Relaxed structures from a DFT study of the aqueous cleavage of the Si-O bond of Si(NHSiH3)(OSiH3)(OH)-OSiH3 (a cluster model of silicon oxynitride) by water; 3 further explicit waters

They can include metastable forms and fragments. Learned potentials proposed many of the starting structures.

The reactants' complex (19 H, 1 N, 7 O and 4 Si atoms, singlet), relaxed in B3LYP-D4 in a continuum of water:
31
pbc="F F F"
O 0.498 1.629 -0.558
Si -0.221 0.224 -0.988
N -0.564 -0.78 0.342
Si -2.087 -1.436 0.832
O 0.827 -0.46 -2.038
Si 1.533 -1.909 -2.385
O -1.639 0.491 -1.745
Si -2.549 0.178 -3.082
O 1.925 -0.642 2.076
O 0.051 0.819 3.432
O 3.091 1.114 0.322
O -0.481 2.772 1.619
H 0.105 2.102 0.234
H 0.213 -0.916 0.998
H -1.834 -2.44 1.893
H -3.019 -0.409 1.371
H -2.77 -2.088 -0.314
H 2.431 -2.314 -1.277
H 0.496 -2.951 -2.582
H 2.316 -1.739 -3.63
H -3.963 0.059 -2.659
H -2.409 1.293 -4.048
H -2.103 -1.086 -3.714
H 2.569 -1.199 2.537
H 2.451 -0.034 1.498
H 0.773 0.283 3.019
H 0.425 1.156 4.26
H 3.478 1.899 0.738
H 2.229 1.417 -0.046
H -1.444 2.882 1.575
H -0.328 2.084 2.319

The products' complex (19 H, 1 N, 7 O and 4 Si atoms, singlet), relaxed in B3LYP-D4 in a continuum of water:
31
pbc="F F F"
O 1.048 -0.179 1.344
Si 0.887 -0.248 -0.278
N 0.55 -1.88 -0.654
Si 0.498 -2.682 -2.188
O 2.228 0.263 -1.059
Si 3.753 -0.103 -1.554
O -2.578 0.03 0.286
Si -3.128 -1.523 0.104
O -2.273 1.048 2.703
O 0.223 2.148 2.47
O -0.26 0.81 -0.809
O 0.016 3.418 0.087
H -2.506 0.419 1.21
H 0.328 -2.461 0.157
H 0.742 -1.658 -3.232
H -0.82 -3.324 -2.421
H 1.535 -3.741 -2.3
H 4.13 0.851 -2.622
H 4.698 0.021 -0.418
H 3.797 -1.489 -2.081
H -2.993 -1.849 -1.332
H -2.335 -2.476 0.92
H -4.553 -1.624 0.51
H -1.395 1.503 2.7
H -2.919 1.738 2.914
H 0.7 2.609 3.176
H 0.823 0.667 1.807
H -1.174 0.591 -0.489
H -0.06 2.543 -0.362
H 0.214 2.756 1.685
H 0.822 3.82 -0.273

An intermediate (19 H, 1 N, 7 O and 4 Si atoms, singlet), relaxed in B3LYP-D4 in a continuum of water:
31
pbc="F F F"
O 1.397 -0.824 0.216
Si 0.159 0.267 -0.018
N -1.421 -0.252 -0.524
Si -2.065 0.101 -2.102
O 0.645 0.658 -1.615
Si 1.767 0.185 -2.7
O 0.38 1.789 0.61
Si 0.909 3.192 -0.067
O -0.783 -2.787 2.242
O 1.156 0.873 3.719
O -1.174 -3.157 -0.447
O -0.481 -0.163 1.853
H 1.444 -1.268 1.073
H -2.126 -0.35 0.207
H -2.024 1.538 -2.472
H -1.391 -0.679 -3.166
H -3.493 -0.315 -2.067
H 1.542 0.945 -3.955
H 3.146 0.464 -2.222
H 1.664 -1.267 -3.005
H 2.276 3.052 -0.627
H 0.941 4.203 1.018
H -0.009 3.663 -1.132
H -1.582 -3.051 2.722
H -0.94 -3.054 1.302
H 1.427 1.759 3.43
H 0.738 1.014 4.583
H -1.214 -2.181 -0.582
H -0.366 -3.439 -0.904
H 0.101 0.215 2.567
H -0.623 -1.13 2.065

An intermediate (19 H, 1 N, 7 O and 4 Si atoms, singlet), relaxed in B3LYP-D4 in a continuum of water:
31
pbc="F F F"
O -0.424 -1.027 -1.944
Si 0.233 -0.353 -0.566
N 0.534 1.355 -0.462
Si 2.02 2.08 -1.006
O 1.876 -0.712 -0.859
Si 3.007 -1.723 -1.447
O -1.684 0.078 -0.22
Si -2.973 -0.172 -1.27
O 0.095 -1.262 0.839
O -2.161 0.962 2.122
O -1.745 -1.663 2.827
O 0.387 1.985 2.383
H 0.197 -1.325 -2.623
H -0.282 1.963 -0.516
H 2.412 1.704 -2.388
H 1.793 3.55 -0.986
H 3.153 1.78 -0.099
H 3.282 -2.828 -0.491
H 4.262 -0.967 -1.679
H 2.559 -2.32 -2.735
H -2.762 0.561 -2.534
H -3.197 -1.612 -1.511
H -4.146 0.394 -0.56
H 0.938 -1.64 1.129
H -1.897 0.468 0.715
H -1.292 1.374 2.353
H -2.143 0.08 2.564
H -2.451 -2.254 2.525
H -1.112 -1.608 2.07
H 0.954 1.407 2.917
H 0.567 1.724 1.45
